Relaxed point defects in Ba4CuLi3P4 (P63/mmc)

Each is one defect in a periodic cell, named by the atoms that it adds and removes. Nearby atoms may have rearranged, and its site needn't be the most stable one. Unless it was free, the lattice is the bulk crystal's, which may come from another functional.

One interstitial Cu atom (Ba24Cu7Li18P24, charge +1), loosely relaxed in r2SCAN+rVV10:
73
Lattice="8.8162 0 -8.8071 -4.4081 7.6351 -8.8071 4.4081 7.6351 8.8071" pbc="T T T"
Ba 6.618 3.834 -13.188
Ba 4.445 7.655 -13.22
Ba 6.606 11.426 -13.189
Li 2.233 6.309 -11.147
P 2.179 8.967 -11.136
P 4.407 5.023 -11.009
Li 4.407 10.227 -11.011
Li 6.581 6.311 -10.878
P 6.635 8.966 -10.883
Ba 0.001 7.651 -9.318
Ba 2.193 3.838 -8.831
Ba 6.598 3.79 -8.786
Ba 4.369 7.652 -8.801
Ba 2.207 11.426 -8.837
Ba 6.599 11.49 -8.777
Ba 8.819 7.651 -8.695
Li 6.596 1.303 -6.595
P 4.383 2.572 -6.617
P 8.825 2.605 -6.602
Cu 0.005 5.115 -6.607
Li 4.399 5.081 -6.617
Cu 8.837 5.074 -6.606
P 6.647 6.346 -6.608
P -2.083 6.393 -6.596
P 2.079 6.399 -6.613
Cu -0.009 7.604 -6.606
Li -2.186 8.897 -6.607
Li 2.182 8.899 -6.61
Li 6.629 8.939 -6.621
P -0.003 9.997 -6.607
P 4.396 10.239 -6.61
P 8.843 10.208 -6.598
Cu 4.4 12.708 -6.606
Li 8.841 12.722 -6.598
P 6.582 13.982 -6.604
Ba 2.176 3.87 -4.421
Ba 6.625 3.852 -4.435
Ba 8.816 7.646 -4.4
Ba 4.405 7.654 -4.382
Ba 2.195 11.392 -4.408
Ba 6.629 11.424 -4.429
Ba 0.008 7.653 -3.895
P 2.219 1.33 -2.332
Cu 4.392 2.63 -2.31
P 4.401 12.701 -2.318
Li 2.172 13.947 -2.343
Li -0.017 2.571 -2.223
P 4.413 5.039 -2.2
P 8.814 5.091 -2.204
Li 6.644 6.352 -2.201
Li 10.984 6.354 -2.211
P 6.666 8.943 -2.196
P 10.96 8.945 -2.208
Li 4.423 10.205 -2.184
Cu 8.807 10.175 -2.202
P -0.01 12.677 -2.211
P 0.003 5.066 -2.096
Li 2.235 6.309 -2.064
P 2.183 8.967 -2.073
Cu -0.013 10.266 -2.094
Ba 0.004 0.02 -0.029
Ba 2.21 3.758 0.006
Ba 4.443 7.633 0.031
Ba 8.814 7.641 -0.008
Ba 2.232 11.506 0.009
Li 4.414 4.971 2.2
P 2.166 6.286 2.205
P 6.653 6.282 2.196
Li 2.2 8.957 2.189
Li 6.618 8.954 2.21
P 4.409 10.291 2.202
Ba 8.811 7.649 4.29
Ba 4.374 7.633 4.367

One interstitial Cu atom (Ba24Cu7Li18P24, charge +2, atomic moments summing to 0.6 μB), loosely relaxed in r2SCAN+rVV10:
73
Lattice="8.8162 0 -8.8071 -4.4081 7.6351 -8.8071 4.4081 7.6351 8.8071" pbc="T T T"
Ba 6.61 3.818 -13.155
Ba 4.43 7.667 -13.206
Ba 6.592 11.43 -13.179
Li 2.23 6.307 -11.149
P 2.18 8.966 -11.137
P 4.404 5.021 -11.01
Li 4.406 10.235 -11.01
Li 6.582 6.305 -10.878
P 6.628 8.964 -10.885
Ba -0.005 7.65 -9.345
Ba 2.219 11.426 -8.854
Ba 6.597 3.795 -8.778
Ba 4.386 7.661 -8.818
Ba 6.599 11.492 -8.78
Ba 8.823 7.649 -8.688
Li 6.584 1.303 -6.596
P 4.377 2.586 -6.619
P 8.825 2.595 -6.604
Cu -0.015 5.12 -6.604
Li 4.394 5.093 -6.615
Cu 8.837 5.073 -6.607
P 6.643 6.348 -6.606
P -2.024 6.393 -6.594
P 2.042 6.368 -6.615
Cu 0.021 7.582 -6.608
Li -2.201 8.911 -6.607
Li 2.191 8.913 -6.611
Li 6.638 8.936 -6.62
P 0.006 9.945 -6.607
P 4.403 10.23 -6.609
P 8.855 10.231 -6.598
Cu 4.388 12.689 -6.604
Li 8.822 12.726 -6.595
P 6.58 13.979 -6.606
Ba 2.195 3.858 -4.388
Ba 6.622 3.855 -4.44
Ba 8.821 7.642 -4.407
Ba 4.423 7.661 -4.359
Ba 2.204 11.393 -4.393
Ba 6.628 11.428 -4.427
Ba 0.005 7.655 -3.873
P 2.215 1.332 -2.331
Cu 4.403 2.634 -2.307
P 4.399 12.702 -2.309
Li 2.167 13.951 -2.348
Li -0.018 2.574 -2.221
P 4.414 5.043 -2.194
P 8.814 5.094 -2.205
Li 6.651 6.352 -2.2
Li 10.98 6.352 -2.211
P 6.667 8.942 -2.199
P 10.955 8.945 -2.207
Li 4.428 10.208 -2.187
Cu 8.815 10.17 -2.203
P -0.012 12.677 -2.214
P 0.003 5.066 -2.103
Li 2.235 6.315 -2.059
P 2.185 8.969 -2.071
Cu -0.016 10.265 -2.096
Ba 6.618 11.456 -0.055
Ba 2.197 3.763 -0.004
Ba 4.444 7.632 0.028
Ba 8.809 7.638 -0.002
Ba 2.219 11.497 -0.024
Li 4.405 4.964 2.198
P 2.175 6.286 2.205
P 6.652 6.274 2.194
Li 2.199 8.966 2.187
Li 6.618 8.963 2.211
P 4.417 10.334 2.2
Ba 8.803 7.648 4.284
Ba 4.373 7.632 4.37
Ba 4.393 7.663 8.763

P in place of one Li atom (Ba24Cu6Li17P25, charge +2), loosely relaxed in r2SCAN+rVV10:
72
Lattice="8.8162 0 -8.8071 -4.4081 7.6351 -8.8071 4.4081 7.6351 8.8071" pbc="T T T"
Ba 6.606 3.827 -13.21
Ba 4.414 7.644 -13.22
Ba 6.642 11.499 -13.085
P 4.405 5.032 -10.998
Li 2.188 6.345 -11.027
Li 6.614 6.341 -11.006
P 2.135 8.938 -11.045
P 6.664 8.943 -11.021
Li 4.401 10.208 -11.043
Ba 0.005 7.633 -8.862
Ba 8.819 0.036 -8.763
Ba 6.616 3.814 -8.816
Ba 4.4 7.64 -8.82
Ba 6.619 11.403 -8.809
P 0.004 10.474 -6.677
Li 6.547 1.289 -6.605
P 4.354 2.497 -6.615
P 8.842 2.634 -6.595
Cu -0.001 5.126 -6.607
Li 4.411 5.052 -6.608
Cu 8.893 5.053 -6.619
P 6.75 6.324 -6.617
P -2.117 6.402 -6.614
P 2.118 6.399 -6.619
Li 6.668 8.905 -6.587
Li -2.199 9.041 -6.594
Li 2.196 9.018 -6.589
P 8.844 10.141 -6.6
P 4.376 10.237 -6.589
Cu 4.595 12.561 -6.602
Li 8.813 12.682 -6.636
P 6.492 13.964 -6.61
Ba 2.183 3.815 -4.435
Ba 6.621 3.815 -4.43
Ba -0.017 7.624 -4.368
Ba 4.403 7.656 -4.418
Ba 8.819 7.651 -4.361
Ba 6.643 11.431 -4.362
Ba 4.381 15.262 -4.382
Ba 2.201 11.503 -4.284
P 4.403 5.03 -2.279
Li 2.167 6.353 -2.268
Li 6.629 6.352 -2.256
P 2.244 1.305 -2.221
Cu 4.398 2.548 -2.249
Li -0.019 2.582 -2.223
P -0.013 5.11 -2.226
P 8.815 5.095 -2.207
P 6.659 8.938 -2.21
P 10.945 8.94 -2.181
P 2.136 8.956 -2.236
Cu 0.005 10.188 -2.178
Li 4.406 10.224 -2.21
Cu 8.81 10.194 -2.188
P 4.402 12.75 -2.198
Li 10.978 6.358 -2.079
P -0.002 12.672 -2.058
Li 2.218 13.993 -2.105
Ba 2.208 3.837 -0.122
Ba 6.616 3.84 -0.102
Ba 4.362 7.619 -0.101
Ba -0.011 7.653 -0.05
Ba 8.774 7.639 -0.025
Ba 2.226 11.446 0.033
Ba 6.596 11.455 -0.001
P 6.375 6.216 2.11
P 2.231 6.25 2.121
Li 2.25 8.93 2.214
Li 6.512 8.941 2.204
P 4.392 10.247 2.211
P 4.4 5.094 2.423
Ba 4.375 7.591 4.535

P in place of one Li atom (Ba24Cu6Li17P25, charge -2), loosely relaxed in r2SCAN+rVV10:
72
Lattice="8.8162 0 -8.8071 -4.4081 7.6351 -8.8071 4.4081 7.6351 8.8071" pbc="T T T"
Ba 0.025 7.637 -13.194
Ba 4.42 7.661 -13.201
P 4.405 5.033 -11.007
Li 6.63 6.346 -11.015
Li 2.172 6.351 -11.001
P 2.163 8.966 -10.985
P 6.65 8.96 -11.018
Li 4.392 10.267 -10.977
Ba 6.634 3.828 -8.813
Ba -4.384 7.639 -8.809
Ba 0.005 7.587 -8.815
Ba 4.39 7.662 -8.804
Ba 8.776 7.651 -8.849
Ba 6.582 11.465 -8.816
Li 6.612 1.289 -6.614
P 4.444 2.56 -6.609
P 8.826 2.604 -6.609
Li 4.417 5.047 -6.596
Cu 0.009 5.053 -6.606
Cu 8.744 5.064 -6.612
P -2.152 6.25 -6.598
P 2.175 6.265 -6.615
P 6.635 6.332 -6.615
Li -2.196 8.81 -6.612
Li 2.203 8.826 -6.598
Li 6.631 8.922 -6.596
P -0.002 9.814 -6.605
P 8.798 10.174 -6.603
P 4.396 10.254 -6.604
Cu 4.52 12.733 -6.599
Li 8.843 12.675 -6.616
P 6.654 13.977 -6.598
Ba 1.964 11.574 -4.596
Ba 2.199 3.791 -4.395
Ba 6.644 3.824 -4.378
Ba -0.008 7.587 -4.4
Ba 4.386 7.647 -4.406
Ba 8.782 7.637 -4.367
Ba 6.591 11.472 -4.402
P 4.404 5.04 -2.308
Li 4.339 10.223 -2.295
P 2.292 1.316 -2.169
Cu 4.419 2.551 -2.188
P 0.003 5.076 -2.181
P 8.811 5.109 -2.195
Li 2.163 6.342 -2.208
Li 6.634 6.344 -2.189
Li 10.99 6.347 -2.198
P 2.117 8.955 -2.242
P 6.657 8.955 -2.222
P 10.972 8.952 -2.186
Cu -0.02 10.19 -2.217
Cu 8.811 10.185 -2.201
P 4.399 12.709 -2.228
Li 2.243 13.974 -2.207
Li 0.055 2.577 -2.141
P -0.006 12.67 -2.099
Ba 4.416 7.617 -0.008
Ba 8.832 7.628 -0.004
Ba 2.219 11.431 -0.026
Ba 6.595 11.436 -0.011
Ba 2.347 3.871 0.123
Ba 6.388 3.942 0.187
P 4.011 5.678 2.189
P 1.911 6.427 2.196
P 6.966 6.426 2.207
Li 2.168 8.943 2.203
Li 6.69 8.917 2.203
P 4.416 10.219 2.199
Ba 2.332 3.871 4.284
Ba 4.432 7.621 4.415
Ba 2.224 11.432 4.415

P in place of one Li atom (Ba24Cu6Li17P25, charge +1, atomic moments summing to 0.6 μB), loosely relaxed in r2SCAN+rVV10:
72
Lattice="8.8162 0 -8.8071 -4.4081 7.6351 -8.8071 4.4081 7.6351 8.8071" pbc="T T T"
Ba -0.002 7.636 -13.168
Ba 4.413 7.652 -13.227
P 6.655 8.972 -11.067
Li 4.429 10.232 -11.078
P 4.402 5.031 -11.007
Li 2.194 6.338 -11.017
Li 6.616 6.348 -11.029
P 2.147 8.939 -11.041
Ba 8.737 7.692 -8.866
Ba 6.606 3.815 -8.822
Ba 0.019 7.63 -8.846
Ba 4.398 7.641 -8.823
Ba 6.594 11.45 -8.804
Li 6.566 1.282 -6.607
P 4.37 2.495 -6.609
P 8.838 2.655 -6.611
Li 4.38 5.047 -6.596
Cu -0.001 5.113 -6.602
Cu 8.78 5.106 -6.616
P 6.644 6.33 -6.619
P -2.114 6.391 -6.599
P 2.123 6.365 -6.605
Li 6.629 8.927 -6.6
Li -2.18 9.029 -6.601
Li 2.244 8.976 -6.602
P 4.401 10.247 -6.608
P 8.792 10.196 -6.594
P 0.132 10.332 -6.606
Cu 4.418 12.662 -6.6
Li 8.798 12.711 -6.613
P 6.506 13.962 -6.599
Ba 2.177 3.791 -4.418
Ba 6.608 3.815 -4.432
Ba 0.005 7.633 -4.365
Ba 4.395 7.652 -4.405
Ba 6.596 11.447 -4.38
Ba 11.013 11.446 -4.398
Ba 8.75 7.694 -4.348
Ba 2.217 11.454 -4.266
P 4.401 5.027 -2.304
Li 2.161 6.352 -2.256
P 2.253 1.316 -2.183
Li 0.008 2.572 -2.205
Cu 4.387 2.55 -2.232
P -0.008 5.105 -2.206
P 8.82 5.106 -2.237
Li 6.626 6.36 -2.243
P 2.139 8.932 -2.172
P 6.636 8.937 -2.158
P 10.957 8.941 -2.204
Cu -0.021 10.201 -2.184
Cu 8.798 10.203 -2.185
P 4.407 12.739 -2.163
Li 10.984 6.367 -2.142
Li 4.401 10.187 -2.13
P 0.001 12.679 -2.102
Li 2.224 14.002 -2.14
Ba 6.62 3.824 -0.132
Ba 0.01 0.038 0.014
Ba 2.281 3.911 -0.025
Ba 4.365 7.496 0.015
Ba 8.819 7.647 -0.039
Ba 2.201 11.448 0.034
Ba 6.6 11.446 0.01
P 4.69 4.977 2.201
P 6.711 6.145 2.205
P 1.88 6.427 2.196
Li 6.577 8.909 2.187
Li 2.153 8.954 2.203
P 4.389 10.198 2.207
Ba 2.293 3.931 4.41
Ba 4.371 7.51 4.397

P in place of one Li atom (Ba24Cu6Li17P25, charge -1, atomic moments summing to 0.5 μB), loosely relaxed in r2SCAN+rVV10:
72
Lattice="8.8162 0 -8.8071 -4.4081 7.6351 -8.8071 4.4081 7.6351 8.8071" pbc="T T T"
Ba 0.043 7.657 -13.193
Ba 4.411 7.65 -13.204
P 4.404 5.037 -11.01
Li 6.627 6.344 -11.014
Li 2.174 6.351 -10.998
P 2.157 8.97 -10.972
P 6.653 8.95 -11.009
Li 4.382 10.257 -10.96
Ba 6.615 3.821 -8.817
Ba -4.392 7.638 -8.801
Ba -0.001 7.599 -8.815
Ba 4.39 7.66 -8.802
Ba 8.783 7.659 -8.849
Ba 6.591 11.462 -8.796
Li 6.608 1.302 -6.612
P 4.446 2.577 -6.612
P 8.829 2.62 -6.607
Cu 0.005 5.061 -6.607
Li 4.417 5.067 -6.598
Cu 8.745 5.054 -6.612
P -2.145 6.288 -6.595
P 2.157 6.3 -6.617
P 6.666 6.342 -6.616
Li -2.212 8.864 -6.608
Li 2.196 8.89 -6.604
Li 6.637 8.925 -6.599
P -0.034 9.93 -6.602
P 8.815 10.159 -6.602
P 4.39 10.27 -6.603
Cu 4.513 12.747 -6.598
Li 8.842 12.672 -6.615
P 6.641 13.978 -6.594
Ba 2.018 11.568 -4.536
Ba 2.203 3.8 -4.417
Ba 6.626 3.822 -4.392
Ba -0.007 7.6 -4.402
Ba 4.387 7.659 -4.41
Ba 8.785 7.655 -4.365
Ba -2.142 11.469 -4.418
Ba 6.598 11.464 -4.401
P 4.401 5.043 -2.302
Li 4.356 10.219 -2.256
P 2.277 1.308 -2.195
Cu 4.417 2.549 -2.206
Li 0.03 2.565 -2.197
P 0 5.085 -2.197
P 8.808 5.109 -2.189
Li 2.166 6.352 -2.229
Li 6.636 6.351 -2.214
Li 10.99 6.356 -2.181
P 6.659 8.949 -2.214
P 10.976 8.947 -2.208
P 2.128 8.955 -2.234
Cu -0.012 10.188 -2.194
Cu 8.811 10.193 -2.206
P 4.399 12.719 -2.22
Li 2.244 13.981 -2.185
P -0.005 12.672 -2.101
Ba 2.277 3.83 0.015
Ba 4.434 7.572 0.018
Ba 8.85 7.659 -0.008
Ba 2.221 11.432 -0.01
Ba 6.605 11.439 -0.006
Ba 6.428 3.941 0.138
P 3.989 5.386 2.199
P 1.974 6.362 2.196
P 6.949 6.45 2.207
Li 2.186 8.94 2.206
Li 6.699 8.943 2.202
P 4.419 10.211 2.2
Ba 4.446 7.566 4.383
Ba 2.213 11.435 4.406

P in place of one Ba atom (Ba23Cu6Li18P25, charge +1), loosely relaxed in r2SCAN+rVV10:
72
Lattice="8.8162 0 -8.8071 -4.4081 7.6351 -8.8071 4.4081 7.6351 8.8071" pbc="T T T"
Ba 4.208 7.551 -12.955
P 4.61 4.93 -11.057
P 6.703 8.899 -11.062
Li 6.734 6.288 -11.001
P 2.179 9.014 -10.954
Li 4.441 10.228 -10.986
Li 0.674 7.198 -10.057
Ba 2.229 3.994 -9.004
Ba 4.383 7.573 -8.867
Ba 6.635 3.782 -8.775
Ba 2.308 11.463 -8.807
Ba 6.678 11.451 -8.84
Ba 8.799 15.266 -8.79
P -0.79 8.195 -8.29
Li 1.653 8.431 -7.324
P -1.813 6.518 -7.038
P -0.225 9.92 -6.857
Cu 0.125 5.121 -6.731
Li 6.703 8.969 -6.65
P 8.918 10.237 -6.651
P 4.49 10.267 -6.68
Li 8.833 12.729 -6.663
Li 6.627 1.287 -6.571
P 4.44 2.504 -6.604
P 8.779 2.618 -6.564
Li 4.461 5.003 -6.627
Cu 8.812 5.105 -6.582
P 6.707 6.341 -6.64
Cu 4.483 12.708 -6.629
P 6.616 13.978 -6.613
P 2.24 6.2 -6.517
Li -2.408 8.906 -6.453
Ba 4.385 7.697 -4.574
Ba 2.25 11.365 -4.485
Ba -2.094 3.781 -4.419
Ba 2.298 3.763 -4.436
Ba 6.591 3.833 -4.376
Ba 10.977 3.811 -4.375
Ba 0.074 7.578 -4.403
Ba 8.827 7.662 -4.421
Ba 6.69 11.509 -4.359
Ba 4.462 15.216 -4.416
P 4.366 12.631 -2.371
P 0.082 5.041 -2.253
Li 2.257 6.315 -2.263
P 11.074 8.903 -2.259
Cu 0.026 10.158 -2.259
Li 4.449 10.157 -2.287
P 0.047 12.641 -2.273
P 8.856 5.1 -2.222
Li 11.044 6.34 -2.236
Li 6.653 6.361 -2.242
P 2.173 8.898 -2.248
P 6.733 8.949 -2.2
Cu 8.915 10.146 -2.226
Li 0.032 2.551 -2.115
P 4.433 4.999 -2.134
Cu 4.519 2.531 -2.019
Li 2.342 13.917 -2.005
P 2.624 1.174 -1.535
Ba 4.47 7.654 -0.089
Ba 2.29 11.395 -0.092
Ba 2.136 3.907 0.016
Ba 0.045 7.633 -0.014
Ba 8.863 7.639 -0.019
Li 4.391 5.046 2.052
Li 6.667 8.964 2.076
P 2.194 6.324 2.243
P 6.686 6.29 2.201
Li 2.244 8.936 2.174
P 4.47 10.264 2.157
Ba 4.437 7.54 4.326

P in place of one Ba atom (Ba23Cu6Li18P25, charge +3), relaxed in r2SCAN+rVV10:
72
Lattice="8.8162 0 -8.8071 -4.4081 7.6351 -8.8071 4.4081 7.6351 8.8071" pbc="T T T"
Ba 4.496 7.68 -13.329
P 4.383 5.087 -11.063
Li 6.675 6.348 -11.07
Li 4.391 10.202 -11.103
Li 2.147 6.346 -10.969
P 2.177 8.908 -11.041
P 6.633 8.914 -11.004
Ba 6.601 3.888 -8.8
Ba 4.388 7.618 -8.816
Ba -0.016 7.65 -8.782
Ba 6.549 11.377 -8.83
Ba 2.117 3.856 -8.698
Ba 8.818 7.488 -8.656
P 7.166 14.279 -7.386
Li 6.801 1.427 -6.959
Li 9.051 12.746 -6.912
Li -2.34 8.802 -6.835
P 4.455 2.511 -6.679
Cu 0.024 5.049 -6.56
Li 4.421 5.044 -6.591
P 2.189 6.345 -6.634
Li 6.621 8.93 -6.555
Li 2.168 8.971 -6.596
P -0.011 10.175 -6.59
P 8.798 10.217 -6.6
Cu 3.82 12.414 -6.575
P 8.864 2.74 -6.48
Cu 8.818 5.101 -6.501
P -2.028 6.237 -6.477
P 6.67 6.355 -6.528
P 4.374 10.239 -6.546
Ba 6.539 11.627 -4.602
Ba 0.02 7.563 -4.516
Ba -2.195 11.385 -4.459
Ba 4.423 0.037 -4.388
Ba 6.574 3.783 -4.433
Ba 2.199 3.853 -4.367
Ba 4.37 7.62 -4.401
Ba 8.773 7.671 -4.416
Ba 11.025 11.424 -4.378
Ba 2.009 11.48 -4.189
P 2.421 1.381 -2.351
Li 6.625 6.342 -2.268
Li 10.872 6.262 -2.338
P 6.63 8.96 -2.266
Li 4.439 10.26 -2.273
Cu 8.236 10.535 -2.259
Cu 4.44 2.579 -2.248
P -0.022 5.003 -2.155
P 4.401 5.066 -2.171
P 8.794 5.085 -2.22
Li 2.129 6.323 -2.166
P 4.329 12.757 -2.239
P 2.161 8.918 -2.147
Cu -0.018 9.539 -2.137
Li 0.216 2.403 -1.901
Li 2.168 14.264 -1.907
P 11.373 8.606 -1.666
P -0.075 13.118 -1.696
P 12.334 7.078 -0.516
Ba 6.531 3.75 -0.131
Ba 2.206 3.795 0.047
Ba 4.402 7.638 0.002
Ba 8.738 7.626 -0.007
Ba 2.271 11.424 0.036
Li 4.425 5.05 2.17
P 6.643 6.355 2.248
Li 2.178 8.932 2.195
Li 6.682 8.957 2.246
P 2.196 6.358 2.345
P 4.421 10.226 2.25
Ba 4.515 7.736 4.391

P in place of one Ba atom (Ba23Cu6Li18P25, charge -1), loosely relaxed in r2SCAN+rVV10:
72
Lattice="8.8162 0 -8.8071 -4.4081 7.6351 -8.8071 4.4081 7.6351 8.8071" pbc="T T T"
Ba 4.358 7.736 -13.206
P 4.428 5.053 -11.017
Li 6.619 6.377 -11.03
P 6.608 8.937 -10.969
Li 2.14 6.372 -10.943
P 2.155 8.882 -10.902
Li 4.379 10.246 -10.935
Li -0.627 7.06 -10.028
Ba 6.604 3.856 -8.816
Ba 4.367 7.695 -8.753
Ba 8.811 7.681 -8.803
Ba 6.606 11.478 -8.834
P -0.424 6.481 -7.559
Li 1.067 8.445 -7.6
Li -1.832 8.794 -7.062
Li 6.582 1.323 -6.654
P 8.754 2.656 -6.666
P 4.482 10.317 -6.662
Cu 4.435 12.723 -6.653
P 4.394 2.542 -6.61
Cu 0.376 4.64 -6.62
Li 4.379 4.985 -6.614
Cu 8.764 5.09 -6.609
P 6.592 6.356 -6.584
Li 6.67 8.979 -6.631
P 8.88 10.198 -6.642
P -0.039 10.352 -6.551
Li 8.794 12.657 -6.636
P 6.598 14.014 -6.631
P 1.998 6.259 -6.532
P -2.31 6.449 -6.426
Ba 10.955 3.758 -4.47
Ba 4.293 7.769 -4.513
Ba 6.672 11.472 -4.451
Ba 4.36 15.154 -4.456
Ba -2.16 3.793 -4.381
Ba 8.802 7.643 -4.429
Ba -0.011 7.765 -4.406
Ba 2.193 11.47 -4.443
Ba 6.525 3.817 -4.324
Ba 2.364 3.727 -4.183
P 4.51 12.638 -2.406
Li 10.922 6.304 -2.258
Li 4.417 10.208 -2.28
P 0.004 5.134 -2.244
P 8.739 5.104 -2.215
P 4.393 5.293 -2.235
Li 6.593 6.437 -2.242
Li 2.16 6.456 -2.229
P 10.975 8.945 -2.208
P 2.106 9.016 -2.168
P 6.681 8.971 -2.235
Cu -0.049 10.212 -2.185
Cu 8.836 10.189 -2.224
P -0.132 12.606 -2.218
Li 0.001 2.618 -2.146
P 2.251 1.31 -2.041
Cu 4.422 1.897 -1.952
Ba 2.261 11.661 -0.159
Ba 6.612 11.464 -0.145
Ba 6.537 3.829 0.033
Ba 2.253 3.886 0.003
Ba 8.799 7.634 -0.029
Ba 4.402 7.696 -0.021
Li 4.375 5.161 2.226
P 2.115 6.373 2.228
P 6.679 6.355 2.159
Li 2.212 8.936 2.202
Li 6.659 8.927 2.194
P 4.459 10.094 2.318
Ba 4.55 7.522 4.555
Ba 4.424 7.605 8.709

P in place of one Ba atom (Ba23Cu6Li18P25, charge -3), relaxed in r2SCAN+rVV10:
72
Lattice="8.8162 0 -8.8071 -4.4081 7.6351 -8.8071 4.4081 7.6351 8.8071" pbc="T T T"
Ba 4.411 7.631 -13.278
Li 6.614 6.298 -11.056
Li 4.312 10.168 -11.093
P 4.366 5.004 -10.953
Li 2.133 6.335 -10.999
P 2.104 8.9 -10.995
P 6.626 8.911 -10.963
Ba 6.571 11.553 -8.952
Ba 6.684 3.718 -8.795
Ba -0.113 7.616 -8.808
Ba 4.379 7.625 -8.839
Ba 8.779 7.612 -8.798
Ba 2.152 11.417 -8.812
Li -2.497 8.741 -6.986
Li 6.744 1.175 -6.797
P 4.375 2.496 -6.666
Li 4.389 5.035 -6.676
Li 8.807 12.812 -6.735
Cu -0.019 5.083 -6.557
P 2.125 6.319 -6.617
P 6.628 6.33 -6.607
Li 2.139 8.914 -6.635
Li 6.63 8.927 -6.641
P -0.047 10.153 -6.623
P 4.388 10.221 -6.621
P 8.782 10.19 -6.65
Cu 4.389 12.679 -6.64
P 6.523 13.911 -6.632
Cu 8.786 5.09 -6.548
P 8.761 2.691 -6.334
P -2.106 6.233 -6.322
Ba 4.439 15.217 -4.5
Ba 6.506 3.789 -4.433
Ba 2.13 3.853 -4.448
Ba 4.372 7.622 -4.417
Ba -0.05 7.695 -4.427
Ba 6.628 11.437 -4.443
Ba 11.01 11.378 -4.37
Ba 2.198 11.474 -4.394
Ba 10.974 3.844 -4.348
Ba 8.843 7.518 -4.3
P 2.341 1.335 -2.532
P 0.023 12.54 -2.293
Cu 4.423 2.555 -2.248
P -0.018 5.033 -2.16
P 4.337 5.016 -2.196
P 8.637 5.004 -2.194
Li 2.122 6.315 -2.178
Li 6.532 6.295 -2.193
P 2.127 8.921 -2.173
P 6.609 8.916 -2.217
P 10.859 8.979 -2.247
Cu -0.001 10.139 -2.198
Li 4.356 10.205 -2.175
Cu 8.759 10.177 -2.196
P 4.368 12.726 -2.201
Li 2.069 14.051 -2.055
Li -0.028 2.351 -2.008
Li 12.389 7.129 -1.011
P 1.298 0.714 -0.679
Ba 8.862 7.542 -0.111
Ba 2.134 3.717 0.016
Ba 4.356 7.603 0.021
Ba 6.566 11.423 -0.004
Ba 2.142 11.583 0.026
Li 4.366 5.027 2.208
P 2.114 6.32 2.186
P 6.635 6.293 2.151
Li 2.136 8.923 2.186
Li 6.597 8.862 2.207
P 4.374 10.206 2.158
Ba 4.284 7.555 4.53

P in place of one Ba atom (Ba23Cu6Li18P25, charge -5), relaxed in r2SCAN+rVV10:
72
Lattice="8.8162 0 -8.8071 -4.4081 7.6351 -8.8071 4.4081 7.6351 8.8071" pbc="T T T"
Ba 4.408 7.586 -13.226
Li 4.302 10.182 -11.161
Li 6.629 6.264 -11.053
P 4.375 5 -10.955
P 2.087 8.879 -10.957
P 6.639 8.892 -10.977
Li 2.099 6.314 -10.924
Ba 6.607 11.488 -8.86
Ba 6.719 3.606 -8.795
Ba 4.371 7.626 -8.847
Ba 8.762 7.563 -8.784
Ba -0.322 7.66 -8.838
Ba 2.128 11.382 -8.833
Li 9.02 13.909 -7.467
Li 7.552 0.917 -7.263
P 4.329 2.558 -6.767
Li 4.361 5.039 -6.741
P 2.123 6.353 -6.701
Li -2.436 8.804 -6.726
Li 2.12 8.918 -6.657
Cu 4.373 12.659 -6.65
P 6.521 13.893 -6.716
Cu 0.018 5.093 -6.566
P 6.608 6.28 -6.608
Li 6.622 8.843 -6.592
P 8.79 10.01 -6.639
P -0.052 10.146 -6.585
P 4.377 10.198 -6.578
Cu 8.781 5.089 -6.498
P -1.995 6.247 -6.237
P 8.822 2.781 -6.099
Ba 6.405 3.703 -4.487
Ba 6.74 11.481 -4.548
Ba 4.538 15.214 -4.532
Ba 2.089 3.919 -4.421
Ba 4.365 7.614 -4.409
Ba 0.009 7.695 -4.387
Ba 10.967 11.36 -4.413
Ba 11.013 3.916 -4.267
Ba 8.836 7.454 -4.295
Ba 2.216 11.542 -4.318
P 2.386 1.366 -2.883
P 10.823 8.964 -2.351
Cu 4.352 2.52 -2.335
P 6.602 8.908 -2.283
P 4.324 5.003 -2.16
Li 6.537 6.268 -2.198
Cu 0.005 10.127 -2.172
Li 4.388 10.213 -2.213
Cu 8.742 10.164 -2.241
P 0.015 12.538 -2.22
P 4.366 12.714 -2.174
P -0.023 5.023 -2.131
P 8.633 4.995 -2.12
Li 2.133 6.294 -2.074
P 2.144 8.916 -2.142
Li 0.059 2.113 -1.949
Li 1.754 14.348 -1.849
Li 12.152 7.082 -1.154
P 0.73 0.625 0.003
Ba 2.07 3.569 0.024
Ba 4.41 7.613 0.036
Ba 8.847 7.611 -0.045
Ba 6.55 11.401 -0.019
Ba 2.108 11.54 0.087
P 2.139 6.276 2.143
P 6.639 6.277 2.147
Li 4.363 4.99 2.167
Li 2.137 8.84 2.196
P 4.363 10.204 2.152
Li 6.63 8.918 2.423
Ba 4.341 7.578 4.431
